Relaxed point defects in LiNbO2 (P63/mmc)

Each is one defect in a periodic cell, named by the atoms that it adds and removes. Nearby atoms may have rearranged, and its site needn't be the most stable one. Unless it was free, the lattice is the bulk crystal's, which may come from another functional.

One interstitial Fe atom (FeLi24Nb24O48, charge +4), loosely relaxed in r2SCAN:
97
Lattice="8.7097 5.0285 0 0 10.0571 0 0 0 10.4361" pbc="T T T"
Li 1.424 7.466 0.004
Li 7.13 7.548 0.009
Fe 2.69 1.655 0.292
O 2.843 3.276 1.327
O 5.798 3.356 1.296
O 1.419 5.85 1.303
O 4.33 5.843 1.299
O 7.238 5.867 1.314
O 2.87 8.339 1.324
O 5.765 8.374 1.3
O 8.636 8.394 1.347
O 4.241 10.916 1.284
O 7.221 10.899 1.294
O 8.696 13.41 1.313
O 1.409 0.843 1.395
Nb 4.331 4.182 2.627
Nb 7.226 4.183 2.635
Nb 2.874 6.687 2.634
Nb 5.767 6.695 2.63
Nb 4.319 9.203 2.635
Nb 7.208 9.226 2.639
Nb 5.775 11.731 2.622
Nb 8.674 11.728 2.629
Nb 1.4 4.195 2.65
Nb 8.649 6.708 2.674
Nb 1.419 9.194 2.662
Nb 2.855 1.666 2.777
O 4.329 5.852 3.938
O 5.772 8.372 3.946
O 7.224 10.899 3.941
O 1.394 0.812 4.018
O 5.779 3.344 3.954
O 2.878 3.378 3.99
O 1.423 5.867 3.951
O 7.211 5.853 3.962
O 2.88 8.359 3.968
O 8.663 8.391 3.976
O 4.354 10.874 3.978
O 8.676 13.394 3.953
Li 4.39 2.536 5.243
Li 2.909 5.038 5.231
Li 5.817 5.032 5.233
Li 1.457 7.529 5.239
Li 4.357 7.539 5.232
Li 7.246 7.548 5.24
Li 5.825 10.05 5.218
Li 8.707 10.064 5.234
Li 7.268 12.574 5.23
Li 1.435 2.523 5.263
Li 2.902 10.025 5.256
Li 8.708 15.08 5.254
O 0.031 1.673 6.493
O 1.479 4.211 6.473
O 4.392 4.207 6.471
O 0.036 6.722 6.493
O 2.932 6.702 6.481
O 5.843 6.701 6.492
O 1.478 9.227 6.493
O 4.396 9.196 6.458
O 7.289 9.224 6.473
O 2.937 11.742 6.46
O 5.866 11.747 6.454
O 7.305 14.263 6.492
Nb 4.433 10.879 7.745
Nb 0.026 3.364 7.792
Nb 2.935 3.383 7.777
Nb 1.482 5.881 7.813
Nb 4.394 5.87 7.813
Nb 7.291 5.877 7.826
Nb 0.041 8.389 7.826
Nb 2.939 8.374 7.796
Nb 5.85 8.377 7.806
Nb 1.488 10.905 7.818
Nb 7.3 10.903 7.805
Nb 5.861 13.425 7.794
O 3.072 11.734 9.016
O 1.476 4.213 9.137
O 4.389 4.19 9.138
O 4.408 9.216 9.123
O 5.851 11.732 9.127
O 0.023 1.706 9.169
O 0.028 6.718 9.156
O 2.937 6.712 9.158
O 5.833 6.706 9.158
O 1.508 9.221 9.168
O 7.297 9.224 9.153
O 7.289 14.254 9.164
Li 0.835 2.948 10.321
Li 3.022 9.435 10.334
Li 4.788 12.765 10.316
Li 8.687 5.018 10.433
Li 2.902 5.056 10.405
Li 5.864 5.067 10.427
Li 4.417 7.402 10.428
Li 5.825 10.051 10.397
Li 8.617 10.208 10.433
Li 7.34 12.598 10.425

One interstitial Fe atom (FeLi24Nb24O48, atomic moments summing to 1.9 μB), loosely relaxed in r2SCAN:
97
Lattice="8.7097 5.0285 0 0 10.0571 0 0 0 10.4361" pbc="T T T"
Li 1.53 2.655 0.035
Li 0.038 5.03 0.027
Li 2.906 5.029 0.043
Li 4.374 7.574 0.027
Li 3.065 10.053 0.034
Li 5.808 10.06 0.042
Li 4.379 2.528 0.066
Fe 7.83 4.526 0.919
O 7.142 6.224 1.062
O 0.247 8.107 1.065
O 1.57 0.907 1.255
O 0.006 3.388 1.274
O 2.9 3.351 1.307
O 1.472 5.815 1.294
O 4.327 5.856 1.304
O 2.935 8.368 1.273
O 5.771 8.427 1.295
O 4.353 10.893 1.305
O 7.234 10.878 1.305
O 5.726 3.307 1.409
Nb 1.436 4.185 2.644
Nb 0.003 6.686 2.625
Nb 2.892 6.693 2.638
Nb 5.791 6.717 2.623
Nb 8.683 6.707 2.565
Nb 1.442 9.193 2.567
Nb 4.339 9.209 2.644
Nb 7.242 9.218 2.637
Nb 4.306 4.178 2.69
Nb 2.89 11.722 2.651
Nb 5.772 11.696 2.69
Nb 7.125 4.114 2.916
O 1.411 0.815 3.93
O 2.842 3.336 4.002
O 1.444 5.858 3.983
O 4.326 5.88 3.999
O 7.261 5.932 4.002
O 0.058 8.352 4.007
O 2.885 8.374 3.964
O 5.795 8.38 3.981
O 8.693 8.369 3.961
O 4.312 10.85 4.004
O 7.256 10.866 4
O 5.621 3.245 4.117
Li 1.422 2.52 5.199
Li 2.882 5.037 5.231
Li 4.352 7.537 5.214
Li 7.262 7.533 5.207
Li 1.446 7.552 5.208
Li 2.895 10.028 5.199
Li 5.804 10.035 5.231
Li 0.033 10.074 5.224
Li 8.704 10.058 5.215
Li 4.302 2.483 5.263
Li 5.737 5.05 5.281
Li 7.245 12.501 5.281
O 0.009 1.686 6.474
O 2.932 1.692 6.477
O 1.469 4.202 6.484
O 4.369 4.201 6.514
O 7.268 4.196 6.51
O 0.007 6.716 6.495
O 2.917 6.709 6.485
O 5.82 6.703 6.493
O 1.466 9.221 6.475
O 4.375 9.227 6.484
O 7.27 9.227 6.485
O 5.824 11.739 6.513
Nb 1.482 0.856 7.78
Nb 0.018 3.368 7.813
Nb 2.919 3.364 7.834
Nb 1.464 5.874 7.823
Nb 4.366 5.878 7.831
Nb 7.272 5.876 7.842
Nb 0.014 8.39 7.843
Nb 2.925 8.388 7.813
Nb 5.819 8.385 7.822
Nb 4.373 10.905 7.834
Nb 7.272 10.901 7.831
Nb 5.822 3.361 7.857
O 0.049 1.717 9.136
O 1.513 9.241 9.136
O 2.908 1.678 9.167
O 1.466 4.202 9.17
O 4.361 4.203 9.195
O 7.274 4.199 9.224
O 0.019 6.688 9.159
O 2.923 6.713 9.168
O 5.802 6.727 9.159
O 4.373 9.224 9.17
O 7.276 9.231 9.167
O 5.821 11.73 9.196
Li 0.696 10.457 10.215
Li 5.61 5.166 10.421
Li 1.576 7.477 10.393
Li 7.263 7.686 10.39
Li 7.282 12.336 10.421

One interstitial Fe atom (FeLi24Nb24O48, charge -2), loosely relaxed in r2SCAN:
97
Lattice="8.7097 5.0285 0 0 10.0571 0 0 0 10.4361" pbc="T T T"
Li 0.028 5.054 0.049
Li 5.76 5.102 0.045
Li 4.39 7.552 0.047
Li 3.031 10.045 0.05
Li 7.299 12.494 0.044
Li 4.37 2.523 0.077
Li 1.504 2.63 0.051
Li 2.926 5.023 0.062
Li 5.81 10.081 0.061
O 7.115 6.201 1.02
O 0.217 8.09 1.025
O 1.58 0.913 1.198
O 0.008 3.392 1.249
Fe 7.941 4.588 1.234
O 2.94 8.375 1.245
O 2.894 3.354 1.287
O 1.478 5.818 1.274
O 4.326 5.852 1.297
O 5.775 8.428 1.279
O 4.352 10.885 1.288
O 7.228 10.88 1.293
O 5.695 3.288 1.406
Nb 2.878 1.661 2.641
Nb 1.427 4.186 2.637
Nb 0.001 6.705 2.612
Nb 2.88 6.715 2.634
Nb 5.809 6.709 2.611
Nb 8.698 6.66 2.56
Nb 1.406 9.227 2.563
Nb 4.334 9.196 2.637
Nb 7.249 9.21 2.634
Nb 4.289 4.175 2.689
Nb 5.762 11.683 2.688
Nb 7.089 14.145 2.959
O 1.454 0.839 3.989
O 2.829 3.34 4.009
O 1.442 5.863 3.992
O 4.318 5.878 4.005
O 7.251 5.923 4.039
O 0.044 8.345 4.041
O 2.917 8.361 3.997
O 5.8 8.375 3.989
O 8.694 8.402 3.992
O 4.308 10.834 4.01
O 7.247 10.86 4.008
O 5.562 13.267 4.139
Li 0.037 0.021 5.191
Li 1.398 2.51 5.16
Li 4.265 2.462 5.249
Li 2.872 5.037 5.209
Li 4.347 7.541 5.188
Li 7.27 7.537 5.177
Li 1.456 7.556 5.18
Li 2.875 10.013 5.161
Li 5.799 10.027 5.212
Li 8.706 10.048 5.189
Li 5.724 5.073 5.257
Li 7.259 12.483 5.259
O 0.017 1.695 6.468
O 1.475 4.207 6.486
O 4.367 4.207 6.511
O 7.272 4.198 6.475
O 0.013 6.709 6.489
O 2.923 6.708 6.485
O 5.818 6.712 6.485
O 1.478 9.224 6.472
O 4.381 9.229 6.486
O 7.273 9.232 6.489
O 5.827 11.734 6.506
O 2.939 11.752 6.48
Nb 1.485 0.863 7.778
Nb 0.024 3.367 7.813
Nb 2.924 3.365 7.833
Nb 1.468 5.875 7.823
Nb 4.37 5.886 7.833
Nb 7.273 5.874 7.823
Nb 0.01 8.392 7.824
Nb 2.929 8.387 7.812
Nb 5.818 8.386 7.823
Nb 4.384 10.911 7.833
Nb 7.269 10.906 7.832
Nb 5.836 13.419 7.838
O 0.049 1.71 9.128
O 0.019 6.694 9.145
O 5.81 6.726 9.148
O 1.508 9.244 9.126
O 1.471 4.202 9.171
O 4.376 4.203 9.187
O 7.28 4.204 9.171
O 2.923 6.717 9.171
O 4.375 9.228 9.171
O 7.281 9.23 9.165
O 2.918 11.738 9.159
O 5.828 11.743 9.191
Li 0.578 10.388 10.207
Li 1.582 7.483 10.418
Li 7.268 7.684 10.419

One interstitial Fe atom (FeLi24Nb24O48, charge -1, atomic moments summing to 0.9 μB), loosely relaxed in r2SCAN:
97
Lattice="8.7097 5.0285 0 0 10.0571 0 0 0 10.4361" pbc="T T T"
Li 1.52 2.622 0.029
Li 0.03 5.05 0.037
Li 5.759 5.117 0.037
Li 4.387 7.556 0.037
Li 3.03 10.061 0.028
Li 7.314 12.486 0.036
Li 4.381 2.529 0.07
Li 2.928 5.02 0.051
Li 5.811 10.083 0.051
O 7.144 6.235 1.054
O 0.258 8.099 1.055
O 1.563 0.904 1.181
O 2.889 3.352 1.29
Fe 7.989 4.616 1.265
O 1.472 5.814 1.286
O 4.335 5.845 1.299
O 2.945 8.354 1.256
O 5.769 8.426 1.289
O 8.706 8.434 1.257
O 4.348 10.884 1.289
O 7.228 10.889 1.299
O 5.708 3.296 1.414
Nb 8.669 6.712 2.539
Nb 1.435 9.181 2.54
Nb 2.868 1.655 2.622
Nb 1.423 4.184 2.638
Nb 2.896 6.69 2.637
Nb 5.798 6.705 2.619
Nb 4.333 9.197 2.637
Nb 7.241 9.223 2.637
Nb 8.707 11.725 2.62
Nb 4.286 4.17 2.689
Nb 5.754 11.683 2.689
Nb 7.079 4.088 2.982
O 1.409 0.815 3.92
O 2.819 3.326 3.996
O 1.439 5.858 3.986
O 4.32 5.871 4.008
O 7.251 5.941 4.025
O 0.059 8.34 4.028
O 2.909 8.355 3.985
O 5.792 8.374 3.983
O 8.689 8.401 3.986
O 4.291 10.835 3.997
O 7.244 10.864 4.008
O 5.556 3.207 4.143
Li 0.043 0.024 5.193
Li 1.403 2.518 5.169
Li 2.872 5.04 5.22
Li 4.349 7.537 5.2
Li 7.268 7.537 5.191
Li 1.452 7.554 5.192
Li 2.882 10.012 5.169
Li 5.8 10.025 5.221
Li 8.703 10.056 5.201
Li 4.26 2.459 5.255
Li 5.714 5.065 5.282
Li 7.245 12.474 5.281
O 0.018 1.694 6.469
O 2.935 1.694 6.477
O 1.475 4.207 6.485
O 4.367 4.206 6.516
O 0.012 6.712 6.495
O 2.925 6.707 6.49
O 5.819 6.71 6.494
O 1.477 9.224 6.469
O 4.382 9.229 6.485
O 7.272 9.235 6.49
O 5.827 11.734 6.516
O 7.27 14.253 6.492
Nb 1.489 0.859 7.775
Nb 0.022 3.374 7.81
Nb 2.924 3.367 7.834
Nb 5.827 3.366 7.848
Nb 1.468 5.875 7.824
Nb 4.372 5.877 7.837
Nb 7.277 5.876 7.827
Nb 0.019 8.393 7.827
Nb 2.931 8.392 7.81
Nb 5.823 8.392 7.824
Nb 4.376 10.905 7.834
Nb 7.277 10.903 7.837
O 0.05 1.719 9.122
O 1.515 9.24 9.123
O 1.471 4.202 9.169
O 4.374 4.203 9.193
O 0.025 6.698 9.151
O 2.928 6.716 9.166
O 5.814 6.729 9.151
O 4.376 9.227 9.169
O 7.281 9.233 9.167
O 2.917 11.74 9.157
O 5.828 11.742 9.191
O 7.286 14.262 9.177
Li 0.565 0.325 10.171
Li 1.579 7.467 10.398
Li 7.256 7.692 10.396

One interstitial Fe atom (FeLi24Nb24O48, charge +1, atomic moments summing to 2.9 μB), loosely relaxed in r2SCAN:
97
Lattice="8.7097 5.0285 0 0 10.0571 0 0 0 10.4361" pbc="T T T"
Li 4.338 2.504 0.047
Li 5.565 5.032 0.02
Li 2.888 5.082 0.036
Li 1.477 7.502 0.011
Li 4.373 7.509 0.032
Li 7.224 7.604 0.019
Li 5.853 10.025 0.036
Li 8.694 10.089 0.033
Li 7.156 12.373 0.013
Li 1.487 2.864 0.105
Li 3.249 9.912 0.096
Fe 8.113 4.724 0.276
O 5.786 3.344 1.301
O 0.008 3.373 1.311
O 2.909 3.366 1.319
O 1.455 5.85 1.31
O 4.338 5.88 1.302
O 7.186 6.063 1.278
O 0.094 8.247 1.271
O 2.914 8.391 1.305
O 5.785 8.407 1.314
O 4.363 10.905 1.318
O 7.253 10.884 1.304
O 1.518 0.892 1.377
Nb 7.269 4.199 2.623
Nb 2.921 1.693 2.684
Nb 1.456 4.2 2.669
Nb 4.358 4.2 2.658
Nb 0.002 6.685 2.661
Nb 2.901 6.707 2.653
Nb 5.785 6.724 2.666
Nb 8.708 6.728 2.659
Nb 1.463 9.218 2.654
Nb 4.358 9.228 2.669
Nb 7.254 9.226 2.658
Nb 5.807 11.738 2.659
O 1.445 0.841 3.994
O 5.789 3.349 3.997
O 2.905 3.368 4.006
O 1.449 5.871 4.001
O 4.342 5.875 3.998
O 7.255 5.868 3.976
O 2.896 8.381 3.994
O 5.8 8.388 4.005
O 8.702 8.39 3.999
O 4.36 10.899 4.006
O 7.254 10.893 3.997
O 8.707 13.414 3.974
Li 1.441 2.531 5.229
Li 4.346 2.511 5.241
Li 2.894 5.027 5.245
Li 5.794 5.009 5.226
Li 8.688 5.017 5.205
Li 1.448 7.534 5.231
Li 4.347 7.528 5.244
Li 7.25 7.543 5.235
Li 2.908 10.039 5.226
Li 5.797 10.048 5.246
Li 8.694 10.059 5.245
Li 7.234 12.568 5.225
O 1.436 4.182 6.501
O 4.326 4.173 6.498
O 2.893 6.684 6.499
O 5.787 6.69 6.492
O 8.678 6.708 6.458
O 1.445 9.179 6.454
O 4.348 9.197 6.497
O 7.243 9.207 6.501
O 2.906 11.728 6.472
O 5.784 11.705 6.497
O 8.695 11.709 6.49
O 7.23 14.223 6.47
Nb 1.434 10.877 7.734
Nb 2.878 3.334 7.838
Nb 4.336 5.849 7.834
Nb 7.236 5.849 7.801
Nb 1.436 5.856 7.837
Nb 2.892 8.361 7.825
Nb 5.796 8.363 7.837
Nb 8.692 8.369 7.831
Nb 4.333 10.87 7.835
Nb 7.24 10.876 7.834
Nb 5.769 13.38 7.813
Nb 8.692 13.385 7.797
O 1.439 9.227 9.144
O 7.202 14.195 9.098
O 0.011 1.64 9.154
O 1.435 4.192 9.184
O 4.331 4.167 9.182
O 2.893 6.695 9.184
O 5.8 6.676 9.176
O 4.356 9.19 9.182
O 7.251 9.203 9.187
O 2.834 11.681 9.185
O 5.782 11.711 9.182
O 8.691 11.729 9.175
Li 1.296 10.78 10.12

One interstitial Fe atom (FeLi24Nb24O48, charge +3, atomic moments summing to 4.8 μB), loosely relaxed in r2SCAN:
97
Lattice="8.7097 5.0285 0 0 10.0571 0 0 0 10.4361" pbc="T T T"
Li 4.328 2.499 0.024
Li 5.629 4.995 0.025
Li 2.912 5.088 0.023
Li 1.481 7.462 0.037
Li 4.395 7.451 0.028
Li 7.202 7.612 0.036
Li 5.859 10.034 0.024
Li 8.649 10.139 0.027
Li 7.14 12.437 0.025
Li 1.393 3.021 0.123
Fe 8.446 4.887 0.066
Li 3.305 9.754 0.122
O 2.87 3.339 1.304
O 5.785 3.339 1.301
O 1.429 5.846 1.309
O 4.333 5.852 1.298
O 7.231 5.87 1.28
O 2.884 8.356 1.319
O 5.779 8.371 1.309
O 8.68 8.376 1.319
O 4.327 10.871 1.305
O 7.235 10.884 1.296
O 8.7 13.386 1.288
O 1.396 10.86 1.357
Nb 4.326 4.173 2.64
Nb 5.776 6.697 2.647
Nb 7.231 9.212 2.65
Nb 5.778 11.716 2.64
Nb 8.688 11.71 2.647
Nb 1.429 4.183 2.663
Nb 7.221 4.17 2.663
Nb 2.883 6.684 2.65
Nb 8.676 6.704 2.68
Nb 1.434 9.188 2.682
Nb 4.337 9.2 2.663
Nb 2.88 11.719 2.658
O 1.425 0.822 3.999
O 2.885 3.34 3.98
O 5.777 3.335 3.975
O 4.335 5.849 3.977
O 1.428 5.855 3.985
O 7.222 5.851 3.986
O 2.886 8.357 3.994
O 5.787 8.366 3.985
O 8.682 8.376 3.992
O 4.337 10.884 3.979
O 7.233 10.886 3.978
O 8.676 13.384 3.987
Li 1.435 2.521 5.224
Li 4.335 2.503 5.229
Li 2.892 5.025 5.238
Li 5.781 5.022 5.238
Li 8.674 5.008 5.226
Li 1.438 7.527 5.244
Li 4.338 7.531 5.244
Li 7.239 7.539 5.242
Li 2.902 10.038 5.225
Li 5.798 10.049 5.238
Li 8.69 10.048 5.243
Li 7.239 12.552 5.238
O 2.914 1.683 6.464
O 1.434 4.196 6.507
O 4.345 4.194 6.501
O 7.24 4.18 6.502
O 2.892 6.706 6.519
O 5.796 6.696 6.514
O 8.676 6.71 6.48
O 1.44 9.188 6.479
O 4.352 9.202 6.506
O 7.252 9.209 6.517
O 5.804 11.723 6.503
O 8.696 11.726 6.512
Nb 1.45 10.893 7.731
Nb 5.783 3.34 7.827
Nb 2.895 3.358 7.817
Nb 1.441 5.869 7.841
Nb 4.342 5.862 7.842
Nb 7.248 5.858 7.826
Nb 2.898 8.379 7.84
Nb 5.801 8.37 7.841
Nb 8.704 8.378 7.839
Nb 4.355 10.883 7.817
Nb 7.248 10.883 7.841
Nb 8.7 13.4 7.825
O 2.904 1.677 9.124
O 0.057 1.625 9.205
O 1.442 4.212 9.163
O 4.333 4.178 9.17
O 2.893 6.709 9.182
O 5.808 6.688 9.182
O 4.369 9.202 9.164
O 7.257 9.208 9.183
O 1.433 9.295 9.21
O 5.785 11.721 9.168
O 8.695 11.741 9.182
O 7.203 14.214 9.183
Li 1.646 0.957 10.108

One interstitial Fe atom (FeLi24Nb24O48, charge +2, atomic moments summing to 3.9 μB), relaxed in HSE06:
97
Lattice="8.7097 5.0285 0 0 10.0571 0 0 0 10.4361" pbc="T T T"
Li 4.323 2.496 0.019
Li 5.638 4.984 0.024
Li 2.914 5.09 0.02
Li 4.403 7.446 0.023
Li 1.486 7.453 0.034
Li 7.197 7.617 0.034
Li 5.866 10.036 0.02
Li 8.647 10.15 0.023
Li 7.131 12.453 0.025
Li 1.389 3.039 0.127
Fe 8.484 4.898 0.07
Li 3.322 9.745 0.124
O 2.867 3.339 1.316
O 5.785 3.341 1.316
O 1.427 5.849 1.323
O 4.331 5.852 1.314
O 7.226 5.868 1.318
O 2.882 8.358 1.334
O 5.779 8.37 1.322
O 8.679 8.375 1.334
O 4.325 10.871 1.316
O 7.233 10.883 1.314
O 8.694 13.381 1.319
O 1.398 0.808 1.374
Nb 4.33 4.173 2.642
Nb 5.78 11.72 2.642
Nb 2.88 1.662 2.657
Nb 1.429 4.183 2.662
Nb 7.222 4.169 2.668
Nb 2.883 6.685 2.65
Nb 5.776 6.695 2.651
Nb 8.677 6.701 2.682
Nb 1.434 9.191 2.682
Nb 4.338 9.201 2.662
Nb 7.233 9.211 2.65
Nb 8.687 11.711 2.651
O 1.428 0.825 3.984
O 2.883 3.341 3.964
O 5.772 3.333 3.966
O 4.332 5.85 3.962
O 1.429 5.856 3.97
O 7.22 5.854 3.978
O 2.887 8.357 3.978
O 5.786 8.367 3.969
O 8.681 8.379 3.978
O 4.335 10.884 3.964
O 7.231 10.884 3.963
O 8.679 13.384 3.978
Li 1.434 2.523 5.227
Li 4.335 2.503 5.228
Li 2.89 5.02 5.239
Li 5.78 5.021 5.238
Li 1.439 7.523 5.244
Li 4.337 7.529 5.245
Li 7.234 7.54 5.243
Li 2.902 10.036 5.227
Li 8.689 10.047 5.245
Li 5.793 10.05 5.238
Li 7.239 12.551 5.238
Li 8.674 15.064 5.227
O 1.435 4.194 6.516
O 4.341 4.193 6.51
O 2.891 6.702 6.527
O 5.792 6.699 6.521
O 8.678 6.711 6.49
O 1.442 9.186 6.49
O 4.35 9.201 6.516
O 7.251 9.209 6.526
O 2.915 11.738 6.474
O 5.802 11.719 6.51
O 8.697 11.723 6.52
O 7.239 14.236 6.506
Nb 1.448 0.835 7.734
Nb 5.779 3.338 7.821
Nb 2.892 3.357 7.818
Nb 1.437 5.868 7.84
Nb 4.34 5.861 7.839
Nb 7.24 5.859 7.823
Nb 2.896 8.375 7.839
Nb 5.801 8.371 7.839
Nb 8.699 8.379 7.839
Nb 4.353 10.883 7.818
Nb 7.247 10.885 7.839
Nb 8.694 13.398 7.823
O 7.208 4.161 9.142
O 2.899 11.729 9.112
O 0.055 1.631 9.189
O 1.442 4.208 9.157
O 4.336 4.177 9.158
O 2.893 6.705 9.175
O 5.806 6.687 9.17
O 4.367 9.2 9.158
O 7.254 9.208 9.175
O 1.439 9.289 9.192
O 5.786 11.723 9.158
O 8.694 11.741 9.17
Li 1.66 0.965 10.119

One interstitial Fe atom (FeLi24Nb24O48, charge +1, atomic moments summing to 2.9 μB), loosely relaxed in HSE06:
97
Lattice="8.7097 5.0285 0 0 10.0571 0 0 0 10.4361" pbc="T T T"
Li 4.345 2.508 0.038
Li 5.579 5.014 0.018
Li 2.886 5.097 0.037
Li 1.455 7.506 0.027
Li 4.375 7.493 0.033
Li 7.218 7.577 0.039
Li 5.869 10.016 0.035
Li 8.682 10.098 0.035
Li 7.148 12.389 0.012
Li 1.474 2.929 0.122
Li 3.304 9.868 0.113
Fe 8.222 4.775 0.182
O 0.005 3.371 1.331
O 2.903 3.366 1.328
O 5.792 3.352 1.305
O 1.453 5.857 1.325
O 4.346 5.88 1.317
O 7.208 6.01 1.334
O 0.08 8.279 1.315
O 2.915 8.389 1.325
O 5.793 8.399 1.328
O 4.36 10.901 1.325
O 7.258 10.889 1.315
O 1.488 0.877 1.391
Nb 7.27 4.206 2.609
Nb 5.811 11.743 2.649
Nb 2.916 1.691 2.677
Nb 1.456 4.203 2.671
Nb 4.359 4.2 2.651
Nb 0.004 6.693 2.662
Nb 2.901 6.71 2.655
Nb 5.791 6.726 2.669
Nb 8.707 6.731 2.671
Nb 1.462 9.217 2.66
Nb 4.359 9.228 2.67
Nb 7.255 9.226 2.659
O 1.45 0.843 3.983
O 2.913 3.367 3.987
O 5.808 3.36 3.964
O 1.454 5.874 3.989
O 4.347 5.874 3.982
O 7.253 5.866 3.965
O 2.902 8.382 3.984
O 5.803 8.394 3.993
O 8.706 8.397 3.991
O 4.364 10.908 3.986
O 7.255 10.901 3.979
O 8.7 13.418 3.957
Li 1.439 2.528 5.23
Li 4.342 2.509 5.233
Li 2.895 5.025 5.245
Li 5.798 5.01 5.217
Li 8.677 5.01 5.202
Li 1.446 7.531 5.233
Li 4.345 7.53 5.248
Li 7.245 7.544 5.24
Li 2.906 10.04 5.226
Li 5.796 10.052 5.244
Li 8.693 10.056 5.249
Li 7.236 12.573 5.215
O 1.428 4.176 6.523
O 4.315 4.172 6.513
O 2.883 6.68 6.523
O 5.777 6.689 6.514
O 8.666 6.705 6.476
O 1.437 9.17 6.47
O 4.34 9.193 6.519
O 7.235 9.199 6.526
O 2.899 11.724 6.488
O 5.777 11.698 6.511
O 8.688 11.701 6.511
O 7.219 14.218 6.482
Nb 1.424 10.87 7.729
Nb 2.874 3.332 7.837
Nb 1.425 5.849 7.842
Nb 4.329 5.845 7.838
Nb 7.229 5.843 7.804
Nb 2.884 8.356 7.829
Nb 5.787 8.354 7.842
Nb 8.684 8.364 7.836
Nb 4.33 10.868 7.834
Nb 7.232 10.872 7.836
Nb 5.758 13.374 7.806
Nb 8.681 13.385 7.799
O 0.016 1.622 9.136
O 1.426 9.239 9.124
O 7.188 14.191 9.069
O 1.427 4.188 9.172
O 4.326 4.161 9.163
O 2.88 6.691 9.172
O 5.793 6.665 9.163
O 4.349 9.184 9.168
O 7.241 9.196 9.175
O 2.833 11.68 9.154
O 5.774 11.71 9.161
O 8.677 11.729 9.158
Li 1.425 10.85 10.104

One interstitial Fe atom (FeLi24Nb24O48, atomic moments summing to 2 μB), loosely relaxed in HSE06:
97
Lattice="8.7097 5.0285 0 0 10.0571 0 0 0 10.4361" pbc="T T T"
Li 0.015 5.027 0.047
Li 5.546 5.115 0.031
Li 4.362 7.556 0.048
Li 7.204 12.302 0.029
Li 4.388 2.534 0.083
Li 1.539 2.837 0.1
Li 2.884 5.08 0.056
Li 3.226 9.971 0.097
Li 5.841 10.015 0.055
Fe 8 4.619 0.457
O 7.193 6.16 1.15
O 0.228 8.18 1.15
O 0.025 3.38 1.311
O 2.919 3.362 1.342
O 1.481 5.828 1.313
O 4.336 5.874 1.313
O 2.942 8.389 1.309
O 5.786 8.428 1.315
O 4.371 10.906 1.34
O 7.251 10.877 1.313
O 1.55 0.895 1.366
O 5.782 3.341 1.39
Nb 0.02 6.688 2.634
Nb 2.909 6.705 2.647
Nb 5.803 6.728 2.635
Nb 8.696 6.711 2.626
Nb 1.454 9.2 2.626
Nb 7.261 9.225 2.646
Nb 1.454 4.194 2.665
Nb 4.35 4.2 2.687
Nb 4.358 9.223 2.665
Nb 2.922 11.742 2.684
Nb 5.81 11.725 2.686
Nb 7.212 4.164 2.777
O 1.439 0.831 3.96
O 2.885 3.362 4.001
O 1.462 5.866 3.984
O 4.349 5.887 3.983
O 7.255 5.91 3.996
O 0.033 8.357 3.995
O 2.903 8.374 3.974
O 5.811 8.393 3.983
O 8.703 8.384 3.972
O 4.354 10.876 4.002
O 7.27 10.883 3.981
O 5.713 3.3 4.073
Li 1.428 2.525 5.207
Li 4.338 2.505 5.248
Li 2.886 5.029 5.234
Li 5.781 5.012 5.218
Li 8.708 5.027 5.194
Li 1.437 7.539 5.208
Li 4.352 7.526 5.222
Li 7.247 7.533 5.208
Li 2.901 10.031 5.208
Li 5.798 10.042 5.234
Li 8.694 10.064 5.222
Li 7.23 12.558 5.219
O 1.438 4.187 6.513
O 4.322 4.175 6.528
O 7.227 4.171 6.489
O 2.891 6.684 6.513
O 5.778 6.698 6.508
O 8.68 6.716 6.464
O 1.447 9.187 6.464
O 4.345 9.208 6.512
O 7.235 9.217 6.513
O 2.91 11.736 6.49
O 5.779 11.712 6.529
O 8.69 11.711 6.509
Nb 1.436 0.831 7.735
Nb 2.878 3.34 7.844
Nb 5.776 3.338 7.83
Nb 1.431 5.858 7.834
Nb 4.332 5.853 7.835
Nb 7.237 5.857 7.801
Nb 2.891 8.368 7.816
Nb 5.788 8.37 7.834
Nb 8.692 8.376 7.817
Nb 4.332 10.879 7.844
Nb 7.235 10.88 7.836
Nb 8.691 13.397 7.801
O 0.009 1.667 9.095
O 7.226 4.171 9.106
O 5.788 6.688 9.145
O 1.449 9.231 9.095
O 8.686 11.724 9.146
O 1.429 4.188 9.172
O 4.332 4.176 9.179
O 2.888 6.7 9.162
O 4.343 9.198 9.172
O 7.247 9.205 9.163
O 2.826 11.687 9.169
O 5.784 11.72 9.179
Li 1.114 0.643 10.151
Li 1.534 7.489 10.425
Li 7.249 7.639 10.426
